Relaxed crystal structures

NaScTi2O6 (Pmc21), relaxed in r2SCAN:
{"group": "Pmc2_1", "cell": {"a": 7.573, "b": 5.134, "c": 5.364}, "sites": [["Sc", "2a", 0, 0.7368, 0.07], ["Na", "2b", 0.5, 0.7503, 0.9615], ["Ti", "4c", 0.2552, 0.7621, 0.5076], ["O", "2a", 0, 0.8724, 0.4459], ["O", "2b", 0.5, 0.6842, 0.5207], ["O", "4c", 0.1765, 0.444, 0.2896], ["O", "4c", 0.2738, 0.0746, 0.6737]]}

NaScTi2O6 (P21/m), no spin, relaxed in r2SCAN:
{"group": "P2_1/m", "cell": {"a": 5.163, "b": 7.418, "c": 5.418, "beta": 90.36}, "sites": [["Sc", "2e", 0.9781, 0.25, 0.0701], ["Na", "2e", 0.5161, 0.25, 0.5559], ["Ti", "2b", 0.5, 0, 0], ["Ti", "2c", 0, 0, 0.5], ["O", "2e", 0.0999, 0.25, 0.4493], ["O", "2e", 0.3713, 0.25, 0.9778], ["O", "4f", 0.7123, 0.0598, 0.2833], ["O", "4f", 0.8133, 0.0595, 0.8107]]}

NaAlTiO4 (P-6), relaxed in r2SCAN:
{"group": "P-6", "cell": {"a": 9.038, "c": 2.907}, "sites": [["Na", "1a", 0, 0, 0], ["Na", "1d", "1/3", "2/3", 0.5], ["Na", "1e", "2/3", "1/3", 0], ["Ti", "3j", 0.9915, 0.3471, 0], ["Al", "3k", 0.0071, 0.6493, 0.5], ["O", "3j", 0.1155, 0.5992, 0], ["O", "3k", 0.8802, 0.3992, 0.5], ["O", "3j", 0.318, 0.2048, 0], ["O", "3k", 0.6965, 0.8105, 0.5]]}

NaCoTiO4 (P-6), relaxed in r2SCAN:
{"group": "P-6", "cell": {"a": 8.988, "c": 2.918}, "sites": [["Na", "1a", 0, 0, 0], ["Na", "1d", "1/3", "2/3", 0.5], ["Na", "1e", "2/3", "1/3", 0], ["Ti", "3j", 0.9886, 0.3385, 0], ["Co", "3k", 0.009, 0.6438, 0.5], ["O", "3j", 0.1176, 0.5981, 0], ["O", "3k", 0.8808, 0.4004, 0.5], ["O", "3j", 0.3207, 0.2076, 0], ["O", "3k", 0.7025, 0.8131, 0.5]]}

NaAlTiO4 (Pm), no spin, relaxed in r2SCAN:
{"group": "Pm", "cell": {"a": 9.05, "b": 2.901, "c": 9.093, "beta": 119.63}, "sites": [["Na", "1a", 0, 0, 0], ["Na", "1a", 0.3264, 0, 0.6451], ["Na", "1b", 0.6516, 0.5, 0.3283], ["Al", "1a", 0.326, 0, 0.0301], ["Al", "1a", 0.9892, 0, 0.3001], ["Al", "1b", 0.3238, 0.5, 0.3008], ["Ti", "1a", 0.6835, 0, 0.6668], ["Ti", "1b", 0.6758, 0.5, 0.0284], ["Ti", "1b", 0.9864, 0.5, 0.65], ["O", "1a", 0.1383, 0, 0.7713], ["O", "1a", 0.2133, 0, 0.3471], ["O", "1a", 0.4442, 0, 0.2697], ["O", "1a", 0.6433, 0, 0.8634], ["O", "1a", 0.7328, 0, 0.1891], ["O", "1a", 0.8121, 0, 0.5423], ["O", "1b", 0.0213, 0.5, 0.462], ["O", "1b", 0.2093, 0.5, 0.0579], ["O", "1b", 0.4464, 0.5, 0.9872], ["O", "1b", 0.5239, 0.5, 0.5578], ["O", "1b", 0.8492, 0.5, 0.7796], ["O", "1b", 0.9278, 0.5, 0.1466]]}

NaScTi2O6 (P21/m), relaxed in r2SCAN:
{"group": "P2_1/m", "cell": {"a": 5.163, "b": 7.418, "c": 5.418, "beta": 90.36}, "sites": [["Sc", "2e", 0.9779, 0.25, 0.0701], ["Na", "2e", 0.5162, 0.25, 0.556], ["Ti", "2b", 0.5, 0, 0], ["Ti", "2c", 0, 0, 0.5], ["O", "2e", 0.1, 0.25, 0.4493], ["O", "2e", 0.3711, 0.25, 0.9778], ["O", "4f", 0.7125, 0.0599, 0.2831], ["O", "4f", 0.8131, 0.0596, 0.8105]]}

NaScTi2O6 (R3), relaxed in r2SCAN:
{"group": "R3", "cell": {"a": 5.176, "c": 14.364}, "sites": [["Na", "3a", 0, 0, 0.364], ["Sc", "3a", 0, 0, 0.6414], ["Ti", "3a", 0, 0, 0.1437], ["Ti", "3a", 0, 0, 0.8487], ["O", "9b", 0.3254, 0.0135, 0.2374], ["O", "9b", 0.6824, 0.9326, 0.7497]]}

NaScTi2O6 (R3), relaxed in r2SCAN:
{"group": "R3", "cell": {"a": 5.248, "c": 13.735}, "sites": [["Na", "3a", 0, 0, 0.275], ["Sc", "3a", 0, 0, 0.7922], ["Ti", "3a", 0, 0, 0.0094], ["Ti", "3a", 0, 0, 0.5067], ["O", "9b", 0.042, 0.3321, 0.0744], ["O", "9b", 0.6532, 0.9055, 0.5696]]}

NaScTi2O6 (R-3), relaxed in r2SCAN:
{"group": "R-3", "cell": {"a": 5.186, "c": 29.466}, "sites": [["Na", "6c", 0, 0, 0.6799], ["Sc", "6c", 0, 0, 0.1798], ["Ti", "6c", 0, 0, 0.0781], ["Ti", "6c", 0, 0, 0.4233], ["O", "18f", 0.6524, 0.7109, 0.0521], ["O", "18f", 0.6873, 0.9783, 0.127]]}
